Relaxed surfaces of SnGa2S5 (Imm2)

Miller indices refer to the conventional cell with roughly a = 3.7 Å, b = 18.8 Å, c = 5.4 Å. A slab's termination, or an adsorbate's site, needn't be the most stable one. Unless it was free, the lattice is the bulk crystal's, which may come from another functional.

A (141) slab (10 Ga, 25 S and 5 Sn atoms), relaxed in r2SCAN+rVV10 with the first 16 atoms held:
40
Lattice="6.5428 0 0 0.896 11.0787 0 0 0 26.86" pbc="T T F"
S 6.601 1.823 11.047
Ga 4.388 1.388 11.628
S 5.617 8.072 11.682
S 3.33 3.396 12.084
Sn 3.306 7.711 12.23
S 2.086 9.75 12.575
Ga 1.117 3.034 12.712
S 6.545 4.913 13.038
S 4.517 0.145 13.592
S 3.534 6.395 14.227
Ga 3.2 10.79 14.173
S 1.246 1.719 14.63
Sn 1.223 6.033 14.776
S 6.545 8.072 15.12
Ga 5.576 1.357 15.258
S 4.461 3.235 15.583
S 5.849 1.453 7.479
Sn 1.925 0.573 7.627
S 5.065 8.463 7.763
S 2.038 3.381 8.389
Sn 6.179 10.405 8.715
S 5.192 4.892 9.033
S 1.845 9.724 8.963
Ga 6.495 3.027 9.105
Ga 4.958 7.267 9.67
Ga 3.198 4.418 10.04
S 3.46 0.113 10.08
S 2.606 6.659 10.101
S 3.433 9.747 16.167
S 1.366 4.608 16.744
Ga 1.271 9.076 16.725
S 5.884 0.061 17.083
Sn 5.608 4.215 17.456
S 4.29 6.154 17.977
Ga 4.64 10.92 17.98
Ga 5.616 7.789 18.608
S 1.264 7.948 18.625
S 3.234 1.95 18.66
S 5.079 2.607 19.275
S 4.448 9.4 19.559

A (110) slab (12 Ga, 30 S and 6 Sn atoms), relaxed in r2SCAN+rVV10 with the first 18 atoms held:
48
Lattice="5.4014 0 0 0 18.8657 0 0 0 25.1429" pbc="T T F"
Sn 2.743 8.71 10.761
Sn 0.042 18.143 10.761
S 3.965 1.133 11.131
S 1.264 10.566 11.131
Ga 5.315 2.846 11.473
Ga 2.615 12.279 11.473
S 4.033 4.737 11.851
S 1.333 14.17 11.851
S 4.28 8.349 12.571
S 1.58 17.782 12.571
S 1.333 2.528 13.292
S 4.033 11.96 13.292
Ga 2.615 4.418 13.67
Ga 5.315 13.851 13.67
S 1.264 6.132 14.012
S 3.965 15.565 14.012
Sn 2.743 7.988 14.382
Sn 0.042 17.42 14.382
S 4.429 1.884 6.772
Sn 4.865 18.355 7.302
S 2.442 10.244 7.605
S 1.216 14.126 8.001
Ga 4.993 3.403 8.207
S 3.928 5.314 8.178
Ga 2.383 12.318 8.402
S 3.947 9.335 8.68
S 1.415 18.607 8.85
S 1.33 3.186 9.695
S 4.143 12.538 9.838
Ga 0.063 14.491 9.919
Ga 2.635 5.152 9.988
S 4.083 16.259 10.053
S 1.258 6.885 10.309
S 3.959 0.379 14.834
S 1.383 9.871 15.09
Ga 5.336 2.112 15.155
Ga 2.764 11.64 15.224
S 1.442 13.593 15.305
S 4.031 4.079 15.448
S 4.116 7.524 16.293
S 1.247 16.795 16.463
Ga 5.084 13.813 16.741
Ga 2.292 3.862 16.935
S 1.227 1.951 16.965
S 3.917 12.005 17.142
S 5.143 15.886 17.538
Sn 2.164 7.775 17.841
S 1.729 5.381 18.37

A (141) slab (10 Ga, 25 S and 5 Sn atoms), relaxed in r2SCAN+rVV10 with the first 15 atoms held:
40
Lattice="6.5428 0 0 0.896 11.0787 0 0 0 26.6614" pbc="T T F"
S 4.43 2.026 11.338
Ga 4.097 6.42 11.283
S 3.038 8.429 11.74
Sn 2.119 1.664 11.886
S 0.898 3.703 12.23
Ga 0.825 8.066 12.368
S 6.253 9.945 12.693
S 4.226 5.177 13.248
Ga 2.013 4.743 13.828
S 2.346 0.348 13.883
S 0.954 6.751 14.285
Sn 0.931 11.066 14.431
S 5.357 2.026 14.776
Ga 5.284 6.389 14.913
S 4.169 8.267 15.238
S 5.496 6.354 7.299
S 4.219 2.054 7.652
S 6.602 4.792 7.991
S 1.769 8.484 7.957
Ga 6.374 7.854 8.761
S 4.929 9.678 8.825
Sn 4.755 3.742 9.256
Ga 3.806 0.775 9.381
S 3.037 5.338 9.667
Ga 2.836 9.315 9.661
S 1.444 0.574 9.807
S 6.333 6.766 10.789
S 2.181 3.578 15.761
S 1.17 9.627 16.343
Ga 6.554 3.063 16.405
S 5.45 5.098 16.767
Sn 5.438 9.26 17.052
S 3.112 0.061 17.561
Ga 3.266 4.806 17.558
S 2.037 6.59 17.975
Ga 4.394 1.721 18.285
S 6.582 1.865 18.274
S 5.466 7.962 19.031
S 3.21 3.321 19.204
Sn 2.979 8.349 19.408

A (010) slab (8 Ga, 20 S and 4 Sn atoms), relaxed in r2SCAN+rVV10:
32
Lattice="5.4014 0 0 0 7.3847 0 0 0 32.7809" pbc="T T F"
Sn 3.79 5.805 7.468
S 0.46 4.3 7.597
S 4.261 0.371 8.925
S 4.363 3.705 8.943
Ga 0.072 0.182 10.717
S 1.504 2.06 10.825
S 1.525 5.742 10.799
Ga 0.112 3.918 10.879
S 4.228 0.195 12.705
Ga 2.787 2.021 12.746
S 4.184 3.896 12.747
Ga 2.786 5.763 12.756
S 1.436 2.041 14.496
S 1.426 5.742 14.495
S 4.446 0.195 16.39
Sn 2.91 2.042 16.39
S 4.443 3.893 16.39
Sn 2.904 5.738 16.39
S 1.436 2.041 18.285
S 1.426 5.742 18.285
Ga 2.787 2.021 20.034
S 4.184 3.896 20.034
Ga 2.786 5.763 20.025
S 4.228 0.195 20.076
Ga 0.112 3.918 21.902
S 1.504 2.06 21.956
S 1.525 5.742 21.981
Ga 0.072 0.182 22.064
S 4.363 3.705 23.838
S 4.261 0.371 23.855
S 0.46 4.3 25.184
Sn 3.79 5.805 25.312

A (141) slab (14 Ga, 35 S and 7 Sn atoms), relaxed in r2SCAN+rVV10 with the first 18 atoms held:
56
Lattice="6.5428 0 0 0.896 11.0787 0 0 0 31.9504" pbc="T T F"
S 6.545 4.913 13.038
S 4.517 0.145 13.592
S 3.534 6.395 14.227
Ga 3.2 10.79 14.173
S 1.246 1.719 14.63
Sn 1.223 6.033 14.776
S 6.545 8.072 15.12
Ga 5.576 1.357 15.258
S 4.461 3.235 15.583
S 3.33 9.546 16.138
Ga 1.117 9.112 16.718
S 1.45 4.717 16.773
S 5.705 0.042 17.175
Sn 5.682 4.356 17.321
S 4.461 6.395 17.665
Ga 4.388 10.758 17.803
S 2.377 1.558 18.128
S 1.246 7.869 18.683
S 5.736 1.385 7.535
Sn 1.778 0.504 7.666
S 4.844 8.57 7.66
S 1.894 3.382 8.389
Sn 6.028 10.359 8.827
S 5.017 4.829 8.91
S 1.711 9.676 9.027
Ga 6.369 2.996 9.107
Ga 4.703 7.187 9.433
Ga 3.063 4.412 10.018
S 3.383 0.244 10.168
S 2.498 6.65 10.196
S 6.551 1.838 11.097
S 5.638 7.991 11.3
Ga 4.389 1.472 11.752
S 3.293 3.455 12.094
Sn 3.435 7.757 12.293
S 2.144 9.753 12.507
Ga 1.101 3.036 12.783
S 5.856 3.011 19.308
Ga 5.584 7.44 19.295
S 4.517 9.456 19.66
Sn 3.53 2.631 19.992
S 2.417 4.731 20.201
Ga 2.304 9.104 20.348
S 1.122 10.948 20.538
S 5.803 6.37 21.262
Ga 3.632 5.739 21.829
S 3.629 1.19 21.927
S 2.604 7.816 22.183
Sn 1.271 0.851 22.481
S 6.584 2.842 23.006
Ga 6.984 7.546 23.042
S 6.363 9.635 23.648
Ga 1.409 4.431 23.67
S 3.601 4.586 23.715
S 1.624 10.363 24.312
S 6.81 6.047 24.643

A (141) slab (14 Ga, 35 S and 7 Sn atoms), relaxed in r2SCAN+rVV10 with the first 19 atoms held:
56
Lattice="6.5428 0 0 0.896 11.0787 0 0 0 31.7518" pbc="T T F"
S 4.226 5.177 13.248
Ga 2.013 4.743 13.828
S 2.346 0.348 13.883
S 0.954 6.751 14.285
Sn 0.931 11.066 14.431
S 5.357 2.026 14.776
Ga 5.284 6.389 14.913
S 4.169 8.267 15.238
S 2.142 3.5 15.793
Ga 6.472 3.066 16.373
S 1.158 9.749 16.428
S 5.413 5.074 16.83
Sn 5.39 9.388 16.976
S 3.273 0.349 17.321
Ga 3.2 4.712 17.458
S 2.086 6.59 17.783
S 6.601 1.823 18.338
Ga 4.388 1.388 18.919
S 5.617 8.072 18.973
S 5.468 6.398 7.254
S 3.707 2.235 7.397
S 6.487 4.763 7.954
S 1.698 8.551 8.014
Ga 6.299 7.879 8.755
S 4.822 9.696 8.792
Sn 4.522 3.79 9.039
Ga 3.547 0.823 9.074
S 2.982 5.481 9.691
Ga 2.771 9.346 9.736
S 1.348 0.58 9.916
S 6.294 6.792 10.806
S 4.515 1.964 10.899
Ga 4.079 6.467 11.355
S 3.009 8.451 11.821
Sn 2.221 1.703 11.948
S 0.984 3.715 12.116
Ga 0.79 8.064 12.414
S 6.369 10.053 12.525
S 3.332 3.398 19.316
Sn 3.285 7.71 19.585
S 2.076 9.744 19.849
Ga 1.119 3.04 20.029
S 6.576 4.924 20.323
S 4.554 0.231 20.855
S 3.545 6.257 21.482
Ga 3.275 10.784 21.476
S 1.285 1.739 21.865
Sn 1.266 5.888 22.172
Ga 5.632 1.449 22.649
S 6.387 7.769 22.7
S 4.404 3.236 23.055
S 3.316 9.587 23.348
Ga 1.127 9.443 23.384
S 1.278 4.572 24.142
S 6.494 11.05 24.303
Sn 5.34 4.975 24.516

A (110) slab (20 Ga, 50 S and 10 Sn atoms), relaxed in r2SCAN+rVV10 with the first 30 atoms held:
80
Lattice="5.4014 0 0 0 18.8657 0 0 0 32.3848" pbc="T T F"
S 1.333 2.528 13.292
S 4.033 11.96 13.292
Ga 2.615 4.418 13.67
Ga 5.315 13.851 13.67
S 1.264 6.132 14.012
S 3.965 15.565 14.012
Sn 2.743 7.988 14.382
Sn 0.042 17.42 14.382
S 3.965 0.41 14.752
S 1.264 9.843 14.752
Ga 5.315 2.124 15.094
Ga 2.615 11.557 15.094
S 4.033 4.015 15.472
S 1.333 13.448 15.472
S 4.28 7.626 16.192
S 1.58 17.059 16.192
S 1.333 1.805 16.913
S 4.033 11.238 16.913
Ga 2.615 3.696 17.291
Ga 5.315 13.129 17.291
S 1.264 5.409 17.633
S 3.965 14.842 17.633
Sn 2.743 7.265 18.003
Sn 0.042 16.698 18.003
S 1.264 9.12 18.373
S 3.965 18.553 18.373
Ga 5.315 1.401 18.715
Ga 2.615 10.834 18.715
S 4.033 3.292 19.093
S 1.333 12.725 19.093
S 4.332 1.471 6.941
Sn 5.216 17.996 7.227
S 2.749 10.149 7.384
S 1.261 13.826 8.004
S 3.939 5.042 8.139
Ga 4.885 3.056 8.304
S 4.189 9.243 8.556
Ga 2.245 11.937 8.643
S 1.685 18.565 8.807
S 1.299 3.117 9.757
Ga 0.062 14.416 9.789
S 4.252 16.329 9.81
Ga 2.582 5.084 9.894
S 4.107 12.55 9.928
S 1.286 6.902 10.164
Sn 2.845 8.69 10.524
S 1.376 10.72 10.672
Sn 0.254 18.156 10.651
S 4.04 1.084 10.972
Ga 5.283 2.851 11.535
Ga 2.619 12.409 11.592
S 3.956 4.715 11.831
S 1.292 14.232 11.852
S 4.223 8.446 12.499
S 1.613 17.751 12.584
S 4.313 6.935 19.8
S 1.522 16.239 19.886
S 3.993 10.453 20.533
S 1.255 1.104 20.554
Ga 2.582 2.969 20.85
Ga 5.319 12.277 20.793
S 1.339 4.735 21.413
Sn 2.955 6.529 21.734
S 4.077 13.965 21.713
Sn 0.144 15.995 21.86
S 3.987 17.784 22.22
Ga 5.282 0.736 22.491
S 1.406 12.136 22.457
S 4 2.703 22.628
S 1.552 8.356 22.575
Ga 2.763 10.269 22.595
S 4.386 6.121 23.578
Ga 4.946 12.748 23.742
S 1.488 15.442 23.828
Ga 2.184 2.764 24.08
S 1.238 0.778 24.246
S 3.962 10.86 24.38
S 0.048 14.536 25
Sn 2.515 6.69 25.157
S 1.631 4.349 25.444

A (010) slab (12 Ga, 30 S and 6 Sn atoms), relaxed in r2SCAN+rVV10 with the first 20 atoms held:
48
Lattice="5.4014 0 0 0 7.3847 0 0 0 42.0313" pbc="T T F"
S 4.28 0 16.39
Sn 2.743 1.846 16.39
S 4.28 3.692 16.39
Sn 2.743 5.539 16.39
S 1.264 1.846 18.283
S 1.264 5.539 18.283
Ga 2.615 1.846 20.03
Ga 2.615 5.539 20.03
S 4.033 0 20.073
S 4.033 3.692 20.073
Ga 5.315 0 22.001
S 1.333 1.846 21.958
Ga 5.315 3.692 22.001
S 1.333 5.539 21.958
S 3.965 0 23.749
S 3.965 3.692 23.749
Sn 0.042 0 25.641
S 1.58 1.846 25.641
Sn 0.042 3.692 25.641
S 1.58 5.539 25.641
Sn 3.622 5.649 7.464
S 0.293 4.147 7.595
S 4.089 0.21 8.926
S 4.193 3.547 8.936
Ga 5.304 0.018 10.716
S 1.334 1.895 10.821
S 1.355 5.577 10.797
Ga 5.343 3.753 10.875
S 4.057 0.025 12.704
Ga 2.617 1.849 12.743
S 4.014 3.726 12.744
Ga 2.616 5.591 12.754
S 1.269 1.854 14.495
S 1.261 5.555 14.497
S 3.97 0.008 27.536
S 3.962 3.709 27.534
Ga 5.318 0.003 29.288
S 1.313 1.88 29.287
Ga 5.317 3.744 29.277
S 1.356 5.563 29.327
S 4.035 0.049 31.211
Ga 2.643 1.907 31.156
S 4.056 3.73 31.235
Ga 2.603 5.556 31.316
S 1.492 1.7 33.095
S 1.388 5.748 33.105
S 2.993 2.3 34.436
Sn 0.921 3.803 34.568
